Relaxed point defects in K2ZrZn2S5 (C2/m)

Each is one defect in a periodic cell, named by the atoms that it adds and removes. Nearby atoms may have rearranged, and its site needn't be the most stable one. Unless it was free, the lattice is the bulk crystal's, which may come from another functional.

S in place of one Zr atom (K10S26Zn10Zr4, charge -2), relaxed in r2SCAN:
50
Lattice="-4.3662 0 8.538 -7.1985 9.5872 0.0323 -7.1985 -9.5872 0.0323" pbc="T T T"
Zr -7.2 -1.944 0.06
Zr -7.281 1.897 0.051
Zr -7.267 -5.79 0.154
S -8.752 7.61 0.422
S -8.947 0.026 0.549
S -8.842 3.876 0.492
S -8.916 -3.676 0.582
S -9.144 -7.188 0.749
K -3.788 0.064 2.147
K -11.124 5.607 2.342
K -11.129 -1.844 2.416
K -11.154 1.842 2.412
S -6.49 1.924 2.528
S -6.507 5.774 2.493
K -11.137 -5.69 2.609
S -6.514 -5.69 2.643
S -6.465 -1.849 2.557
Zn -7.839 3.849 2.648
Zn -7.866 -7.696 2.709
Zn -7.829 -3.769 2.727
Zn -7.863 0.034 2.688
Zn -7.714 7.811 2.755
S -13.678 0.075 2.948
S -9.569 7.57 4.021
S -9.553 -7.739 4.305
S -9.413 -3.773 4.332
S -9.406 3.696 4.255
S -9.346 -0.018 4.365
Zn -11.032 0.007 5.846
Zn -10.984 -3.813 5.942
Zn -10.957 3.788 5.866
K -7.624 5.706 5.852
Zn -10.733 7.512 5.921
Zn -10.853 -7.59 6.126
K -7.756 -5.776 6.11
S -12.307 -5.727 6.131
S -12.337 -1.904 6.108
K -14.988 -0.047 6.095
S -12.342 1.926 6.086
S -12.262 5.715 6.086
K -7.733 -1.95 6.185
S -4.953 -0.165 6.248
K -7.651 1.884 6.253
S -9.46 7.23 7.867
S -9.923 0.033 8.029
S -9.816 3.653 8.03
S -9.808 -7.39 8.149
S -9.874 -3.724 8.079
S -4.875 -0.283 8.33
Zr -11.234 5.692 8.454

S in place of one Zr atom (K10S26Zn10Zr4, charge -4), loosely relaxed in r2SCAN:
50
Lattice="-4.3662 0 8.538 -7.1985 9.5872 0.0323 -7.1985 -9.5872 0.0323" pbc="T T T"
S -8.845 -3.737 0.515
S -8.855 0.054 0.524
S -8.905 3.894 0.541
S -8.967 -7.425 0.614
S -9.172 7.362 1.255
K -11.1 -1.861 2.289
K -11.079 1.903 2.278
K -11.054 -5.748 2.356
S -6.474 -5.711 2.531
S -6.484 -1.872 2.53
S -6.463 1.979 2.507
S -6.409 5.781 2.486
Zn -7.768 -7.78 2.636
K -3.785 0.008 2.558
Zn -7.823 -3.823 2.652
Zn -7.799 0.082 2.686
Zn -7.799 3.969 2.693
K -11.183 5.64 2.821
S -13.531 0.078 3.009
Zn -7.573 7.811 2.986
S -9.492 -3.834 4.179
S -9.45 -0.038 4.214
S -9.336 -7.558 4.292
S -9.279 3.57 4.354
S -9.254 7.438 4.473
S -5.042 0.025 5.486
K -7.655 -1.965 5.741
Zn -10.924 -7.743 5.94
Zn -10.935 -3.808 5.918
Zn -10.963 0.06 5.875
Zn -10.897 3.866 5.901
S -12.228 5.745 5.998
Zn -10.857 7.864 6.011
S -12.268 -5.716 6.066
S -12.292 -1.883 6.074
S -12.296 1.965 6.078
K -7.725 -5.678 6.161
K -14.942 0.042 6.189
K -7.57 1.731 6.303
K -7.706 5.607 6.32
S -9.751 -7.454 7.978
S -9.806 -3.728 8.036
S -5.83 -1.247 8.014
S -9.866 0.078 8.043
S -16.912 -2.085 8.068
S -9.893 3.888 8.063
Zr -11.502 -1.906 8.529
Zr -11.685 6.16 8.509
Zr -11.542 -5.906 8.556
Zr -11.567 2.083 8.565

S in place of one Zr atom (K10S26Zn10Zr4, charge -1, atomic moments summing to 0.7 μB), loosely relaxed in r2SCAN:
50
Lattice="-4.3662 0 8.538 -7.1985 9.5872 0.0323 -7.1985 -9.5872 0.0323" pbc="T T T"
Zr -7.154 -5.801 0.103
Zr -7.25 -1.953 0.056
Zr -7.307 1.886 0.061
S -8.707 7.803 0.434
S -8.976 0.019 0.55
S -8.854 3.904 0.506
S -8.978 -7.461 0.632
S -8.923 -3.767 0.577
K -3.848 0.031 2.166
K -11.12 1.858 2.437
K -11.133 5.603 2.361
K -11.086 -5.715 2.462
K -11.111 -1.87 2.453
S -6.5 1.923 2.54
S -6.519 5.777 2.517
S -6.54 -5.705 2.628
S -6.498 -1.859 2.557
Zn -7.851 -3.765 2.735
Zn -7.877 0.034 2.699
Zn -7.846 3.849 2.677
Zn -7.822 -7.716 2.752
Zn -7.694 7.82 2.818
S -13.627 0.068 2.937
S -9.581 7.594 4.036
S -9.575 -7.765 4.237
S -9.437 -3.858 4.322
S -9.417 3.738 4.277
S -9.352 -0.043 4.378
Zn -11.05 0.01 5.845
Zn -11.003 -3.804 5.918
Zn -10.995 3.804 5.857
Zn -10.74 7.491 5.936
K -7.662 5.702 5.955
Zn -10.831 -7.511 6.054
K -7.732 -5.776 6.086
S -12.322 -5.731 6.129
S -12.358 -1.912 6.095
K -15.011 -0.027 6.101
S -12.351 1.928 6.086
S -12.282 5.741 6.115
K -7.749 -1.974 6.173
K -7.692 1.893 6.204
S -4.944 -0.088 6.287
S -16.743 -2.25 7.978
S -9.952 0.022 8.03
S -9.817 3.674 8.029
S -9.746 -7.413 8.098
S -9.882 -3.726 8.077
S -4.751 -0.178 8.34
Zr -11.236 5.675 8.488

S in place of one Zr atom (K10S26Zn10Zr4, charge -3, atomic moments summing to 0.7 μB), loosely relaxed in r2SCAN:
50
Lattice="-4.3662 0 8.538 -7.1985 9.5872 0.0323 -7.1985 -9.5872 0.0323" pbc="T T T"
Zr -7.178 -5.908 0.042
Zr -7.217 2.074 0.036
S -8.847 -3.74 0.533
S -8.862 0.047 0.531
S -8.971 -7.458 0.619
S -8.899 3.909 0.552
S -9.194 7.357 1.138
K -11.057 -5.689 2.286
K -11.102 -1.846 2.282
K -11.097 1.87 2.293
S -6.482 -1.87 2.543
K -3.806 0.039 2.517
S -6.461 1.983 2.522
S -6.422 5.791 2.475
S -6.491 -5.726 2.561
Zn -7.791 -7.771 2.651
Zn -7.811 -3.817 2.661
Zn -7.8 0.08 2.688
Zn -7.804 3.955 2.701
K -11.186 5.593 2.713
S -13.573 0.076 3.03
Zn -7.564 7.791 2.979
S -9.481 -3.817 4.205
S -9.44 -0.076 4.244
S -9.401 -7.447 4.277
S -9.305 3.533 4.345
S -9.283 7.382 4.378
S -4.991 0.014 5.501
Zn -10.952 -3.812 5.932
K -7.665 -1.956 5.857
Zn -10.978 0.053 5.901
Zn -10.918 3.866 5.893
Zn -10.921 -7.719 5.984
S -12.236 5.77 6.01
Zn -10.829 7.819 5.974
S -12.273 -5.723 6.086
S -12.303 -1.888 6.086
S -12.308 1.962 6.076
K -7.711 -5.665 6.208
K -14.965 0.047 6.166
K -7.569 1.739 6.293
K -7.685 5.592 6.289
S -9.748 -7.465 7.998
S -9.812 -3.729 8.044
S -16.851 -2.093 8.019
S -5.662 -1.144 8.062
S -9.866 0.069 8.052
S -9.907 3.908 8.052
Zr -11.511 -1.911 8.546
Zr -11.614 6.129 8.496

K in place of one S atom (K11S24Zn10Zr5, charge +1), relaxed in r2SCAN:
50
Lattice="-4.3662 0 8.538 -7.1985 9.5872 0.0323 -7.1985 -9.5872 0.0323" pbc="T T T"
Zr -7.024 -5.676 0.24
Zr -14.217 -0.072 0.275
S -8.804 0.028 0.515
S -8.808 3.804 0.509
S -8.784 -3.773 0.563
S -8.786 7.614 0.572
S -8.689 -7.669 0.865
K -3.781 -0.119 1.83
K -10.976 -5.628 1.864
K -10.998 -2.06 2.39
K -10.967 1.919 2.365
K -10.99 5.898 2.392
S -6.433 -1.888 2.523
S -6.299 1.919 2.468
S -6.433 5.719 2.523
S -6.314 -5.631 2.579
S -13.522 -0.104 2.625
Zn -7.693 0.063 2.697
Zn -7.698 3.77 2.696
Zn -7.792 -3.775 2.792
Zn -7.783 7.612 2.8
Zn -7.589 -7.654 3.097
S -9.445 -4.417 4.231
S -9.379 -0.188 4.163
S -9.38 4.025 4.167
S -9.448 8.25 4.228
K -10.478 -7.671 4.513
Zn -10.974 -0.027 5.733
Zn -10.977 3.851 5.733
Zn -10.92 -3.858 5.851
Zn -10.914 7.688 5.856
S -12.255 -1.953 6.029
S -12.251 1.909 5.986
K -7.955 1.916 5.96
S -12.257 5.781 6.037
K -7.762 -2.049 6.083
K -7.765 5.875 6.103
S -12.47 -5.64 6.184
S -5.271 -0.119 6.16
K -7.584 -5.764 6.293
K -14.79 -0.004 6.341
Zn -12.117 -7.67 6.983
S -9.837 -7.67 7.944
S -9.854 0.006 7.895
S -9.86 3.823 7.9
S -9.79 -3.787 8.011
S -16.99 -1.968 8.05
Zr -11.494 -1.905 8.539
Zr -11.527 1.912 8.477
Zr -11.507 5.74 8.541

K in place of one S atom (K11S24Zn10Zr5, charge +3), loosely relaxed in r2SCAN:
50
Lattice="-4.3662 0 8.538 -7.1985 9.5872 0.0323 -7.1985 -9.5872 0.0323" pbc="T T T"
S -1.719 -1.885 0.421
S -1.727 1.85 0.42
S -8.787 0 0.477
S -8.817 -3.812 0.562
S -8.789 3.805 0.561
K -3.723 -0.009 2.188
K -3.927 3.76 2.173
K -11.153 5.812 2.248
K -10.887 -2.081 2.278
K -10.873 2.099 2.276
S -6.335 -1.818 2.421
S -6.321 1.806 2.415
S -6.452 -5.748 2.492
S -6.421 5.729 2.475
Zn -7.596 -3.659 2.604
Zn -7.573 3.647 2.621
Zn -7.744 -0.003 2.682
K -14.051 0.095 3.299
Zn -8.31 6.114 3.625
Zn -8.344 -6.063 3.678
S -9.512 0.012 4.054
S -9.221 -4.038 4.246
S -9.211 4.079 4.223
S -9.279 -7.889 4.334
S -9.244 7.925 4.324
S -5.119 -0.006 5.71
Zn -10.937 -7.588 5.8
Zn -10.955 -3.854 5.811
Zn -10.901 -0.012 5.805
Zn -10.94 3.851 5.799
Zn -10.909 7.595 5.786
S -12.255 1.92 5.945
S -12.303 -5.742 6.022
S -12.269 -1.927 5.954
K -7.763 1.922 6.038
S -12.281 5.747 6.004
K -7.76 -1.918 6.058
K -15.011 0.007 6.607
K -7.747 5.8 6.628
K -7.749 -5.795 6.66
S -9.799 -0.011 7.924
S -9.901 -3.885 7.983
S -9.88 3.86 7.962
S -10.002 -7.791 8.101
Zr -4.665 -0.01 8.052
S -9.99 7.785 8.085
Zr -11.487 -1.901 8.442
Zr -11.476 1.895 8.44
Zr -11.671 -5.851 8.542
Zr -11.64 5.833 8.528

K in place of one S atom (K11S24Zn10Zr5, charge +2, atomic moments summing to 0.6 μB), loosely relaxed in r2SCAN:
50
Lattice="-4.3662 0 8.538 -7.1985 9.5872 0.0323 -7.1985 -9.5872 0.0323" pbc="T T T"
Zr -7.083 -5.339 0.068
Zr -7.065 9.166 0.069
S -8.89 -7.656 0.61
S -8.876 -3.699 0.585
S -8.861 0.057 0.609
S -8.862 3.778 0.615
S -8.873 7.536 0.587
K -11.06 -5.598 1.916
K -3.855 -0.142 1.872
Zn -7.115 -7.668 2.039
K -11.002 -2.032 2.43
K -11.002 5.872 2.431
S -6.345 -5.623 2.535
S -6.45 -1.906 2.543
K -10.896 1.916 2.465
S -6.315 1.918 2.529
S -13.55 -0.124 2.576
S -6.453 5.746 2.552
Zn -7.834 -3.753 2.807
Zn -7.69 0.059 2.777
Zn -7.69 3.778 2.784
Zn -7.841 7.59 2.808
S -9.357 -0.233 4.249
S -9.363 4.067 4.246
S -9.389 -4.504 4.277
S -9.401 8.338 4.272
K -10.275 -7.673 4.522
Zn -11.004 0.023 5.746
Zn -10.892 -3.77 5.79
Zn -10.999 3.81 5.753
Zn -10.89 7.597 5.794
S -12.257 -1.927 6.031
S -12.324 1.918 6.008
K -7.935 1.917 6.02
S -12.255 5.756 6.037
K -7.702 -2.024 6.12
S -5.196 -0.127 6.135
K -7.7 5.846 6.121
S -12.39 -5.641 6.157
K -7.609 -5.719 6.495
K -14.804 -0.042 6.515
Zn -12.08 -7.677 7.049
S -9.85 0.034 7.909
S -9.844 3.798 7.913
S -9.757 -3.686 7.99
S -9.743 7.511 7.992
S -9.993 -7.675 8.113
Zr -11.525 1.926 8.522
Zr -11.546 -1.726 8.561
Zr -11.547 5.565 8.564

K in place of one Zn atom (K11S25Zn9Zr5, charge -1), loosely relaxed in r2SCAN:
50
Lattice="-4.3662 0 8.538 -7.1985 9.5872 0.0323 -7.1985 -9.5872 0.0323" pbc="T T T"
Zr -0.012 -0.005 0.005
Zr -7.244 -1.902 0.127
Zr -7.24 1.895 0.137
S -8.901 -3.9 0.541
S -1.716 -1.89 0.477
S -1.717 1.886 0.463
S -8.895 3.899 0.552
S -8.841 -0.002 0.656
S -6.187 -2.313 2.304
K -3.765 0.004 2.292
S -6.194 2.303 2.322
S -6.428 -5.872 2.429
K -10.881 -5.61 2.377
K -10.969 -1.868 2.394
K -10.971 1.87 2.395
K -10.875 5.613 2.365
S -6.43 5.871 2.448
S -13.661 0.004 2.508
Zn -7.818 -7.7 2.665
Zn -7.739 -3.976 2.704
Zn -7.739 3.971 2.717
Zn -7.811 7.704 2.681
K -7.092 -0.018 3.642
S -9.346 -7.641 4.296
S -9.287 -3.716 4.31
S -9.302 3.731 4.313
S -9.359 7.653 4.294
S -9.708 0.005 4.427
Zn -11.024 -7.691 5.779
Zn -11.012 -3.895 5.768
Zn -11.009 3.889 5.795
Zn -11.015 7.679 5.801
S -12.364 -5.798 5.993
Zn -11.214 0.001 5.956
S -5.149 -0.007 6.037
S -12.362 5.793 6.013
K -7.763 -5.729 6.207
S -12.388 -2.011 6.178
S -12.39 2.008 6.193
K -7.764 5.734 6.195
K -14.932 0.001 6.254
K -7.967 -1.898 6.41
K -7.967 1.903 6.396
S -9.918 -3.935 7.934
S -9.917 -7.706 7.975
S -9.911 3.932 7.955
S -9.904 7.701 7.986
S -9.958 -0.001 8.133
Zr -11.557 -5.744 8.484
Zr -11.551 5.743 8.498

K in place of one Zr atom (K11S25Zn10Zr4, charge -3), loosely relaxed in r2SCAN:
50
Lattice="-4.3662 0 8.538 -7.1985 9.5872 0.0323 -7.1985 -9.5872 0.0323" pbc="T T T"
S -8.89 -3.729 0.549
S -8.889 3.735 0.549
S -9.006 -7.344 0.629
S -8.895 -0.002 0.551
S -9.011 7.345 0.627
K -11.03 -5.676 2.428
K -11.106 -1.877 2.367
K -11.105 1.867 2.364
K -11.031 5.669 2.426
S -6.45 -5.713 2.548
S -6.448 -1.907 2.511
K -3.778 -0.004 2.495
S -6.445 1.91 2.515
S -6.448 5.714 2.546
Zn -7.78 -7.704 2.712
Zn -7.794 -3.825 2.707
Zn -7.779 0.003 2.73
Zn -7.793 3.826 2.709
Zn -7.781 7.706 2.707
S -13.662 0 2.976
S -9.381 -7.534 4.297
S -9.378 -3.705 4.297
S -9.382 -0.008 4.298
S -9.382 3.691 4.294
S -9.382 7.519 4.294
S -5.102 -0.001 5.615
Zn -10.982 -7.705 5.884
Zn -10.971 -3.826 5.879
Zn -10.985 -0.001 5.866
Zn -10.971 3.829 5.878
Zn -10.98 7.706 5.881
S -12.314 -5.715 6.045
S -12.315 5.715 6.04
S -12.317 -1.911 6.079
K -14.983 -0.005 6.093
S -12.317 1.909 6.08
K -7.729 -5.677 6.161
K -7.657 -1.873 6.231
K -7.657 1.869 6.232
K -7.734 5.671 6.168
S -9.752 -7.341 7.964
S -9.876 -3.732 8.039
S -9.87 -0.002 8.043
S -9.877 3.731 8.039
S -9.752 7.344 7.964
K -4.363 -0.001 8.533
Zr -11.564 -5.794 8.564
Zr -11.564 -1.928 8.566
Zr -11.566 1.927 8.565
Zr -11.564 5.799 8.563

Zn in place of one S atom (K10S24Zn11Zr5, charge +2), loosely relaxed in r2SCAN:
50
Lattice="-4.3662 0 8.538 -7.1985 9.5872 0.0323 -7.1985 -9.5872 0.0323" pbc="T T T"
S -8.885 -3.801 0.524
S -1.685 -1.896 0.48
S -8.905 -7.642 0.571
S -8.839 0.026 0.639
S -8.879 3.838 0.553
K -3.955 -0.074 1.935
K -11.085 -5.771 2.293
K -11.064 5.824 2.403
S -6.488 -5.719 2.532
K -11.035 -1.991 2.492
S -6.46 -1.906 2.536
S -6.431 1.934 2.534
K -11.011 1.964 2.509
S -6.499 5.776 2.534
Zn -7.774 -7.593 2.639
S -13.703 0.056 2.58
Zn -7.79 7.679 2.682
Zn -7.827 -3.764 2.75
Zn -7.745 0.034 2.794
Zn -7.791 3.812 2.751
Zn -9.374 -8.735 4.297
S -9.382 -4.219 4.296
S -9.381 -0.091 4.298
S -9.382 4.106 4.298
S -9.384 8.126 4.297
Zn -10.933 -3.766 5.847
Zn -11.021 0.031 5.799
Zn -10.971 3.809 5.849
Zn -10.98 -7.596 5.948
Zn -10.977 7.679 5.914
S -5.061 0.058 6.018
S -12.268 -5.722 6.061
K -7.723 -1.997 6.092
S -12.303 -1.91 6.057
S -12.333 1.931 6.057
K -7.75 1.964 6.082
S -12.265 5.773 6.057
K -7.703 5.817 6.202
K -7.68 -5.778 6.29
K -14.807 -0.079 6.661
S -9.857 -7.649 8.022
S -9.921 0.025 7.953
S -9.885 3.838 8.044
S -9.874 -3.803 8.072
S -17.079 -1.895 8.114
Zr -4.364 -0.002 8.532
Zr -11.565 -5.664 8.567
Zr -11.56 -1.88 8.562
Zr -11.564 1.927 8.565
Zr -11.568 5.714 8.566

Zn in place of one S atom (K10S24Zn11Zr5, charge +4), loosely relaxed in r2SCAN:
50
Lattice="-4.3662 0 8.538 -7.1985 9.5872 0.0323 -7.1985 -9.5872 0.0323" pbc="T T T"
S -1.773 -2.029 0.367
S -8.836 -3.845 0.483
S -8.879 3.791 0.531
S -8.866 -7.656 0.612
S -8.789 -0.021 0.673
K -11.116 1.967 2
K -3.86 -0.033 2.245
K -11.001 5.78 2.43
Zn -7.714 7.558 2.397
S -6.356 -5.677 2.483
K -10.997 -5.642 2.452
S -6.424 -1.885 2.547
K -11.27 -1.729 2.505
S -6.305 1.928 2.475
S -6.509 5.652 2.489
Zn -7.843 -7.319 2.635
Zn -7.74 3.701 2.623
Zn -7.747 -3.804 2.708
Zn -7.629 0.071 2.732
Zn -15.289 -0.066 3.648
S -9.396 -3.454 4.178
S -9.365 0.82 4.266
S -9.352 2.955 4.276
S -9.2 7.614 4.36
S -9.096 -7.785 4.457
Zn -10.943 -7.726 5.846
Zn -10.857 -3.816 5.839
S -5.103 -0.044 5.919
Zn -10.998 0.073 5.907
Zn -10.998 3.664 5.885
S -12.13 5.681 5.921
Zn -10.873 7.644 5.893
S -12.158 -5.768 5.98
S -12.21 -1.881 6.027
K -7.67 -5.593 6.145
K -7.688 -1.87 6.117
S -12.408 1.869 6.098
K -7.556 5.677 6.128
K -7.582 1.959 6.534
K -14.926 -0.103 6.743
S -9.987 -7.793 8.046
S -9.802 -3.841 8.044
S -9.833 -0.005 7.98
S -9.851 3.805 7.98
S -9.966 7.7 8.161
Zr -4.556 -0.049 8.343
Zr -11.507 -5.68 8.488
Zr -11.507 1.875 8.543
Zr -11.58 5.662 8.471
Zr -11.514 -1.954 8.556

Zn in place of one S atom (K10S24Zn11Zr5, charge -2), loosely relaxed in r2SCAN:
50
Lattice="-4.3662 0 8.538 -7.1985 9.5872 0.0323 -7.1985 -9.5872 0.0323" pbc="T T T"
Zr -7.23 -5.809 0.069
Zr -7.254 5.804 0.065
S -8.956 -7.558 0.532
S -8.898 -3.771 0.517
Zr -14.365 0.009 0.55
S -8.869 0.003 0.494
S -8.904 3.777 0.504
S -8.958 7.554 0.541
K -10.94 -2.01 2.312
K -10.919 2.005 2.304
K -3.725 -0.008 2.383
K -11.023 -5.759 2.452
S -6.498 -5.677 2.523
S -6.428 -1.877 2.47
S -6.431 1.89 2.457
K -11.026 5.749 2.477
S -6.49 5.682 2.506
Zn -7.786 -7.733 2.72
Zn -7.787 -3.773 2.69
Zn -7.788 0.008 2.65
Zn -7.79 3.79 2.679
Zn -7.765 7.758 2.727
Zn -13.372 0.027 2.94
S -9.344 -3.827 4.309
S -9.332 -0.016 4.269
S -9.327 3.801 4.314
S -9.402 -7.655 4.363
S -9.383 7.64 4.365
Zn -10.991 -3.82 5.837
Zn -10.993 0.001 5.773
Zn -10.998 3.813 5.815
Zn -11.002 -7.688 5.95
Zn -11.002 7.691 5.934
S -12.331 -1.901 6.025
S -12.346 1.89 6.009
S -12.308 5.718 6.042
S -12.313 -5.721 6.06
K -7.752 -5.75 6.188
K -7.678 -1.91 6.179
K -7.676 1.892 6.184
K -7.762 5.741 6.212
S -5.074 -0.002 6.324
K -15.108 -0.002 6.379
S -9.888 -3.809 8.018
S -9.879 0.002 7.97
S -9.891 3.797 7.995
S -9.925 7.631 8.142
S -9.9 -7.625 8.151
Zr -11.546 -1.938 8.512
Zr -11.534 1.938 8.501

Zn in place of one S atom (K10S24Zn11Zr5, charge +1, atomic moments summing to 0.6 μB), relaxed in r2SCAN:
50
Lattice="-4.3662 0 8.538 -7.1985 9.5872 0.0323 -7.1985 -9.5872 0.0323" pbc="T T T"
S -8.891 -3.803 0.539
S -8.886 3.833 0.547
S -8.879 7.65 0.547
S -8.888 -7.649 0.559
S -8.838 0.017 0.625
K -3.931 -0.05 1.948
K -11.059 -5.79 2.343
K -11.055 5.835 2.4
S -6.469 -5.723 2.511
K -11.026 -1.98 2.474
S -6.453 -1.907 2.534
S -13.614 -0.003 2.505
S -6.433 1.931 2.531
K -11.021 1.966 2.494
S -6.495 5.766 2.533
Zn -7.756 -7.646 2.701
Zn -7.813 -3.786 2.736
Zn -7.795 3.813 2.737
Zn -7.78 7.692 2.711
Zn -7.746 0.025 2.776
Zn -9.38 -8.542 4.299
S -9.382 -4.146 4.297
S -9.379 -0.047 4.296
S -9.382 4.099 4.297
S -9.384 8.243 4.295
Zn -11.017 0.023 5.81
Zn -11.006 -7.65 5.897
Zn -10.949 -3.788 5.861
Zn -10.967 3.811 5.858
Zn -10.983 7.69 5.883
S -12.288 -5.726 6.085
K -7.737 -1.982 6.119
S -12.308 -1.909 6.061
S -5.151 -0.005 6.089
S -12.329 1.928 6.06
K -7.739 1.967 6.098
S -12.27 5.763 6.058
K -7.703 -5.796 6.241
K -7.707 5.828 6.198
K -14.834 -0.058 6.647
S -9.873 -7.65 8.037
S -9.924 0.018 7.963
S -9.877 3.832 8.047
S -9.884 7.647 8.047
S -9.867 -3.806 8.056
Zr -11.564 -9.568 8.565
Zr -11.563 -5.732 8.569
Zr -11.559 -1.929 8.564
Zr -11.565 1.935 8.566
Zr -11.566 5.739 8.565

Zn in place of one S atom (K10S24Zn11Zr5, charge -1, atomic moments summing to 0.6 μB), loosely relaxed in r2SCAN:
50
Lattice="-4.3662 0 8.538 -7.1985 9.5872 0.0323 -7.1985 -9.5872 0.0323" pbc="T T T"
Zr -14.399 0.007 0.441
S -8.94 -7.53 0.542
S -8.898 -3.762 0.517
S -8.866 0.003 0.522
S -8.91 3.764 0.51
S -8.941 7.535 0.552
K -11.041 -2.019 2.378
K -3.71 -0.005 2.38
K -11.038 2.009 2.383
K -11.009 -5.819 2.464
S -6.446 -5.577 2.483
S -6.423 -1.853 2.478
S -6.427 1.872 2.467
S -6.441 5.586 2.472
K -11.01 5.805 2.485
Zn -7.752 -7.49 2.678
Zn -7.799 -3.71 2.692
Zn -7.791 0.011 2.689
Zn -7.808 3.731 2.682
Zn -7.739 7.506 2.69
Zn -13.808 0.015 3.041
S -9.427 -0.017 4.214
S -9.352 -3.888 4.293
S -9.341 3.859 4.303
S -9.293 -7.735 4.369
S -9.294 7.71 4.371
Zn -10.986 -3.791 5.826
Zn -10.957 0.002 5.843
Zn -10.991 3.79 5.82
Zn -10.941 -7.68 5.923
Zn -10.943 7.683 5.923
S -12.275 -5.731 6.042
S -12.327 -1.885 6.029
S -12.335 1.879 6.016
S -12.275 5.73 6.035
K -7.678 -1.907 6.126
K -7.675 1.892 6.132
K -7.733 -5.751 6.201
K -7.74 5.738 6.22
S -5.046 0.001 6.271
K -15.086 -0.009 6.487
S -9.881 -3.781 8.002
S -9.861 0.003 7.999
S -9.886 3.776 7.994
S -9.902 -7.628 8.155
S -9.916 7.632 8.157
Zr -11.548 -1.921 8.52
Zr -11.545 1.925 8.515
Zr -11.584 -5.753 8.562
Zr -11.602 5.752 8.562

Zn in place of one K atom (K9S25Zn11Zr5, charge +1), loosely relaxed in r2SCAN:
50
Lattice="-4.3662 0 8.538 -7.1985 9.5872 0.0323 -7.1985 -9.5872 0.0323" pbc="T T T"
S -8.892 0.001 0.548
S -8.907 -7.643 0.563
S -8.867 -3.821 0.599
S -8.863 3.826 0.599
S -8.908 7.643 0.569
K -3.877 0.002 2.296
K -11.043 -5.784 2.352
K -11.047 5.787 2.351
S -6.402 -5.683 2.516
S -6.44 -1.896 2.538
S -6.437 1.898 2.54
K -11.013 1.952 2.546
S -6.404 5.686 2.519
Zn -7.781 -7.477 2.615
K -11.012 -1.95 2.551
Zn -7.778 7.481 2.618
S -13.796 0.004 2.739
Zn -7.791 0.002 2.714
Zn -7.766 -3.772 2.79
Zn -7.765 3.771 2.793
S -9.335 -4.102 4.345
S -9.339 0.005 4.34
S -9.34 4.105 4.34
S -9.256 -7.615 4.438
S -9.257 7.619 4.435
Zn -15.508 0.002 4.486
Zn -10.939 -3.765 5.864
Zn -10.98 -0.001 5.872
Zn -10.938 3.763 5.864
Zn -10.96 -7.649 6.007
Zn -10.959 7.647 6.009
S -12.264 -5.736 6.092
K -7.719 -1.979 6.136
S -12.301 -1.906 6.07
S -5.067 -0.001 6.063
S -12.3 1.905 6.075
K -7.72 1.982 6.139
S -12.263 5.733 6.093
K -7.669 -5.839 6.403
K -7.669 5.841 6.398
S -9.876 -3.813 8.066
S -9.876 0 8.06
S -9.873 3.811 8.067
S -17.097 -1.898 8.191
S -17.102 1.899 8.19
Zr -4.384 -0.002 8.533
Zr -11.546 -5.678 8.562
Zr -11.589 -1.876 8.562
Zr -11.588 1.877 8.563
Zr -11.541 5.681 8.562

Zn in place of one Zr atom (K10S25Zn11Zr4, charge -2), loosely relaxed in r2SCAN:
50
Lattice="-4.3662 0 8.538 -7.1985 9.5872 0.0323 -7.1985 -9.5872 0.0323" pbc="T T T"
S -8.973 7.462 0.544
S -8.982 -7.454 0.552
S -8.881 -3.748 0.56
S -8.885 0.003 0.56
S -8.884 3.753 0.556
S -13.771 0.003 2.312
K -3.702 -0.003 2.251
K -11.017 -5.729 2.422
K -11.082 -1.901 2.384
K -11.086 1.894 2.39
K -11.015 5.722 2.414
S -6.471 -5.726 2.546
S -6.432 -1.891 2.528
S -6.43 1.899 2.523
S -6.466 5.733 2.54
Zn -7.844 -7.653 2.649
Zn -7.78 -3.807 2.722
Zn -7.792 0.007 2.71
Zn -7.777 3.813 2.715
Zn -7.839 7.659 2.654
S -9.378 -7.698 4.302
S -9.381 -3.797 4.297
S -9.382 -0.007 4.296
S -9.373 3.782 4.295
S -9.383 7.68 4.297
Zn -10.937 -7.654 5.93
Zn -10.981 -3.812 5.873
Zn -10.974 -0.002 5.879
Zn -10.977 3.815 5.866
Zn -10.943 7.651 5.922
S -12.301 -5.725 6.048
S -12.303 5.723 6.043
S -12.328 -1.899 6.069
S -12.326 1.899 6.062
K -7.754 -5.734 6.185
K -7.679 -1.901 6.204
K -7.677 1.893 6.214
K -7.753 5.73 6.186
K -15.051 -0.006 6.335
S -4.998 -0.002 6.294
S -9.804 -7.486 8.048
S -9.884 -3.759 8.035
S -9.872 0.001 8.028
S -9.882 3.762 8.033
S -9.812 7.487 8.045
Zr -11.579 -5.835 8.569
Zr -11.56 -1.94 8.568
Zn -18.662 -0.028 8.579
Zr -11.559 1.941 8.559
Zr -11.584 5.828 8.569

Zr in place of one S atom (K10S24Zn10Zr6, charge +2), relaxed in r2SCAN:
50
Lattice="-4.3662 0 8.538 -7.1985 9.5872 0.0323 -7.1985 -9.5872 0.0323" pbc="T T T"
Zr -7.19 -1.959 0.035
Zr -7.003 5.657 0.062
Zr -7.194 -5.769 0.177
Zr -14.256 0.026 0.251
S -1.636 1.852 0.404
S -8.701 7.529 0.471
S -8.862 -3.755 0.612
S -8.782 0.065 0.586
S -8.662 3.743 0.658
K -3.62 -0.287 1.268
K -10.944 -5.617 2.269
K -11.145 5.7 2.43
K -10.993 -1.859 2.503
K -11.096 2.088 2.494
S -6.363 -1.883 2.563
S -6.384 5.773 2.596
S -6.782 -5.888 2.673
Zn -7.714 -0.025 2.738
S -13.84 0.062 2.693
S -6.071 1.756 2.675
Zn -7.794 7.626 2.675
Zn -7.77 -3.783 2.8
Zn -7.556 3.733 2.829
Zn -8.603 -7.836 2.974
Zr -4.075 0.587 4.067
S -9.716 8.177 4.084
S -9.343 0.247 4.233
S -9.229 4.181 4.271
S -9.384 -4.017 4.364
Zn -11.001 -0.068 5.694
Zn -10.776 3.784 5.843
Zn -10.974 -3.771 5.918
Zn -10.68 -7.279 5.964
K -7.726 -1.95 6.018
S -12.238 1.949 6.01
Zn -10.942 7.578 5.971
S -12.34 -1.899 6.066
K -7.653 2.019 6.135
S -12.168 5.657 6.117
S -12.296 -5.658 6.228
S -5.124 -0.063 6.169
K -7.594 -5.703 6.278
K -14.895 0.077 6.288
K -7.647 5.834 6.319
S -9.918 -0.052 7.809
S -9.734 3.748 8.049
S -9.857 -3.819 8.121
S -16.944 -1.898 8.057
S -16.989 1.972 8.16
Zr -11.495 1.849 8.392
